Relaxed surfaces of TaPt9Pb2 (P-3m1)

Miller indices refer to the conventional cell with roughly a = 5.7 Å, c = 7.0 Å. A slab's termination, or an adsorbate's site, needn't be the most stable one. Unless it was free, the lattice is the bulk crystal's, which may come from another functional.

A (0001) slab with H added as an adsorbate (1 H, 4 Pb, 18 Pt and 2 Ta atoms), relaxed in r2SCAN with the first 16 atoms held:
25
Lattice="5.7464 0 0 -2.8732 4.9765 0 0 0 26.7284" pbc="T T F"
Pb 2.873 1.659 5.796
Pt 0 1.62 6.462
Pt -1.47 4.167 6.462
Pt 1.47 4.167 6.462
Ta 0 0 8.576
Pt 2.873 0.032 8.63
Pt 1.464 2.473 8.63
Pt 4.282 2.473 8.63
Pt 1.391 0.803 10.868
Pt 4.355 0.803 10.868
Pt 2.873 3.37 10.868
Pb 0 3.318 10.971
Pb 2.873 1.659 13.257
Pt 0 1.607 13.36
Pt -1.482 4.173 13.36
Pt 1.482 4.173 13.36
Pt -1.393 2.514 15.61
Pt 1.413 2.515 15.605
Pt 0.011 4.943 15.605
Ta 2.867 4.973 15.614
Pt 1.419 0.819 17.777
Pt 4.341 0.818 17.789
Pt 2.88 3.351 17.789
Pb 0.001 3.318 18.603
H 0.005 0.003 18.728

A (0001) slab with H added as an adsorbate (1 H, 4 Pb, 18 Pt and 2 Ta atoms), relaxed in r2SCAN with the first 16 atoms held:
25
Lattice="5.7464 0 0 -2.8732 4.9765 0 0 0 26.7284" pbc="T T F"
Pb 2.873 1.659 5.796
Pt 0 1.62 6.462
Pt -1.47 4.167 6.462
Pt 1.47 4.167 6.462
Ta 0 0 8.576
Pt 2.873 0.032 8.63
Pt 1.464 2.473 8.63
Pt 4.282 2.473 8.63
Pt 1.391 0.803 10.868
Pt 4.355 0.803 10.868
Pt 2.873 3.37 10.868
Pb 0 3.318 10.971
Pb 2.873 1.659 13.257
Pt 0 1.607 13.36
Pt -1.482 4.173 13.36
Pt 1.482 4.173 13.36
Pt -1.372 2.471 15.616
Pt 1.423 2.496 15.583
Pt 0.047 4.929 15.616
Ta -2.868 4.973 15.65
Pt 1.398 0.827 17.74
Pt 2.856 3.352 17.74
Pt 4.29 0.841 17.847
Pb -0.039 3.34 18.531
H 4.588 0.669 19.392

A (0001) slab with S added as an adsorbate (4 Pb, 18 Pt, 1 S and 2 Ta atoms), relaxed in r2SCAN with the first 16 atoms held:
25
Lattice="5.7464 0 0 -2.8732 4.9765 0 0 0 26.7284" pbc="T T F"
Pb 2.873 1.659 5.796
Pt 0 1.62 6.462
Pt -1.47 4.167 6.462
Pt 1.47 4.167 6.462
Ta 0 0 8.576
Pt 2.873 0.032 8.63
Pt 1.464 2.473 8.63
Pt 4.282 2.473 8.63
Pt 1.391 0.803 10.868
Pt 4.355 0.803 10.868
Pt 2.873 3.37 10.868
Pb 0 3.318 10.971
Pb 2.873 1.659 13.257
Pt 0 1.607 13.36
Pt -1.482 4.173 13.36
Pt 1.482 4.173 13.36
Ta 0 0 15.601
Pt -1.405 2.506 15.625
Pt 1.405 2.506 15.624
Pt 0 4.94 15.624
Pt 1.427 0.824 17.787
Pt 4.319 0.824 17.787
Pt 2.873 3.327 17.787
Pb 0 3.317 18.826
S -2.873 4.976 19.459

A (0001) slab (4 Pb, 18 Pt and 2 Ta atoms), relaxed in r2SCAN with the first 16 atoms held:
24
Lattice="5.7464 0 0 -2.8732 4.9765 0 0 0 26.7284" pbc="T T F"
Pb 2.873 1.659 5.796
Pt 0 1.62 6.462
Pt -1.47 4.167 6.462
Pt 1.47 4.167 6.462
Ta 0 0 8.576
Pt 2.873 0.032 8.63
Pt 1.464 2.473 8.63
Pt 4.282 2.473 8.63
Pt 1.391 0.803 10.868
Pt 4.355 0.803 10.868
Pt 2.873 3.37 10.868
Pb 0 3.318 10.971
Pb 2.873 1.659 13.257
Pt 0 1.607 13.36
Pt -1.482 4.173 13.36
Pt 1.482 4.173 13.36
Ta 0 0 15.648
Pt -1.409 2.504 15.596
Pt 1.409 2.504 15.596
Pt 0 4.945 15.596
Pt 1.402 0.809 17.763
Pt 4.344 0.809 17.763
Pt 2.873 3.356 17.763
Pb 0 3.317 18.432

A (0001) slab (4 Pb, 18 Pt and 2 Ta atoms), relaxed in HSE06+D4 with the first 16 atoms held:
24
Lattice="5.7464 0 0 -2.8732 4.9765 0 0 0 26.7284" pbc="T T F"
Pb 2.873 1.659 5.796
Pt 0 1.62 6.462
Pt -1.47 4.167 6.462
Pt 1.47 4.167 6.462
Ta 0 0 8.576
Pt 2.873 0.032 8.63
Pt 1.464 2.473 8.63
Pt 4.282 2.473 8.63
Pt 1.391 0.803 10.868
Pt 4.355 0.803 10.868
Pt 2.873 3.37 10.868
Pb 0 3.318 10.971
Pb 2.873 1.659 13.257
Pt 0 1.607 13.36
Pt -1.482 4.173 13.36
Pt 1.482 4.173 13.36
Pt -1.414 2.501 15.55
Pt 1.414 2.501 15.55
Pt 0 4.95 15.55
Ta 0 0 15.603
Pt 1.401 0.809 17.701
Pt 4.345 0.809 17.701
Pt 2.873 3.359 17.701
Pb 0 3.318 18.227

A (0001) slab with H added as an adsorbate (1 H, 4 Pb, 18 Pt and 2 Ta atoms), relaxed in HSE06+D4 with the first 16 atoms held:
25
Lattice="5.7464 0 0 -2.8732 4.9765 0 0 0 26.7284" pbc="T T F"
Pb 2.873 1.659 5.796
Pt 0 1.62 6.462
Pt -1.47 4.167 6.462
Pt 1.47 4.167 6.462
Ta 0 0 8.576
Pt 2.873 0.032 8.63
Pt 1.464 2.473 8.63
Pt 4.282 2.473 8.63
Pt 1.391 0.803 10.868
Pt 4.355 0.803 10.868
Pt 2.873 3.37 10.868
Pb 0 3.318 10.971
Pb 2.873 1.659 13.257
Pt 0 1.607 13.36
Pt -1.482 4.173 13.36
Pt 1.482 4.173 13.36
Ta 0 0 15.547
Pt -1.417 2.499 15.56
Pt 1.417 2.499 15.56
Pt 0 4.954 15.56
Pt 1.398 0.807 17.736
Pt 4.348 0.807 17.736
Pt 2.873 3.362 17.736
Pb 0 3.318 18.203
H 0 0 18.7

A (0001) slab with S added as an adsorbate (4 Pb, 18 Pt, 1 S and 2 Ta atoms), relaxed in HSE06+D4 with the first 16 atoms held:
25
Lattice="5.7464 0 0 -2.8732 4.9765 0 0 0 26.7284" pbc="T T F"
Pb 2.873 1.659 5.796
Pt 0 1.62 6.462
Pt -1.47 4.167 6.462
Pt 1.47 4.167 6.462
Ta 0 0 8.576
Pt 2.873 0.032 8.63
Pt 1.464 2.473 8.63
Pt 4.282 2.473 8.63
Pt 1.391 0.803 10.868
Pt 4.355 0.803 10.868
Pt 2.873 3.37 10.868
Pb 0 3.318 10.971
Pb 2.873 1.659 13.257
Pt 0 1.607 13.36
Pt -1.482 4.173 13.36
Pt 1.482 4.173 13.36
Ta 0 0 15.544
Pt -1.409 2.504 15.576
Pt 1.409 2.504 15.576
Pt 0 4.945 15.576
Pt 1.422 0.821 17.718
Pt 4.324 0.821 17.718
Pt 2.873 3.333 17.718
Pb 0 3.317 18.621
S -2.873 4.976 19.367
